Relaxed structures from a DFT study of the gas-phase oxidative addition Ru(CH3)Cp(CO) + HCl → RuH(CH3)CpCl(CO)

They can include metastable forms and fragments. Learned potentials proposed many of the starting structures.

A free molecule (7 C, 8 H, 1 O and 1 Ru atoms, singlet), relaxed in ωB97X-D3(BJ):
17
pbc="F F F"
Ru 0.238 -0.497 -0.243
C 2.244 -0.493 0.103
H 2.216 -1.549 0.498
H 2.975 -0.484 -0.717
H 2.596 0.16 0.918
C -1.94 0.06 -0.335
H -2.648 -0.34 -1.06
C -1.05 1.174 -0.542
H -1.013 1.809 -1.426
C -0.314 1.392 0.677
H 0.418 2.182 0.841
C -0.665 0.365 1.585
H -0.273 0.231 2.592
C -1.656 -0.471 0.938
H -2.12 -1.355 1.375
C 0.473 -0.981 -2.039
O 0.521 -1.203 -3.165

A free molecule (7 C, 1 Cl, 9 H, 1 O and 1 Ru atoms, singlet), relaxed in ωB97X-D3(BJ):
19
pbc="F F F"
Ru 0.604 -0.095 -0.043
C -0.094 -2.073 0.417
H 0.721 -2.803 0.352
H -0.44 -2.043 1.457
H -0.912 -2.363 -0.259
C -1.318 0.605 -0.802
H -1.893 0.063 -1.551
C -1.473 0.504 0.62
H -2.15 -0.17 1.142
C -0.561 1.399 1.231
H -0.385 1.497 2.301
C 0.165 2.072 0.206
H 0.941 2.82 0.363
C -0.309 1.591 -1.059
H 0.022 1.93 -2.04
C 1.308 -1.085 -1.444
O 1.729 -1.685 -2.32
Cl 2.014 -0.646 1.779
H 2.031 0.482 -0.35

The reactants' complex (7 C, 1 Cl, 9 H, 1 O and 1 Ru atoms, singlet), relaxed in ωB97X-D3(BJ):
19
pbc="F F F"
Ru 0.147 0.064 -0.476
C 1.813 -0.965 0.314
H 1.553 -1.973 0.676
H 2.64 -1.098 -0.408
H 2.213 -0.403 1.179
C -0.778 1.272 1.176
H -0.26 2.048 1.739
C -0.839 -0.099 1.512
H -0.343 -0.573 2.358
C -1.587 -0.782 0.499
H -1.84 -1.841 0.493
C -2.062 0.216 -0.433
H -2.691 0.026 -1.302
C -1.544 1.47 -0.037
H -1.716 2.423 -0.536
C 0.29 -1.007 -1.978
O 0.326 -1.707 -2.893
Cl 1.806 1.674 -1.238
H 2.873 1.257 -0.645
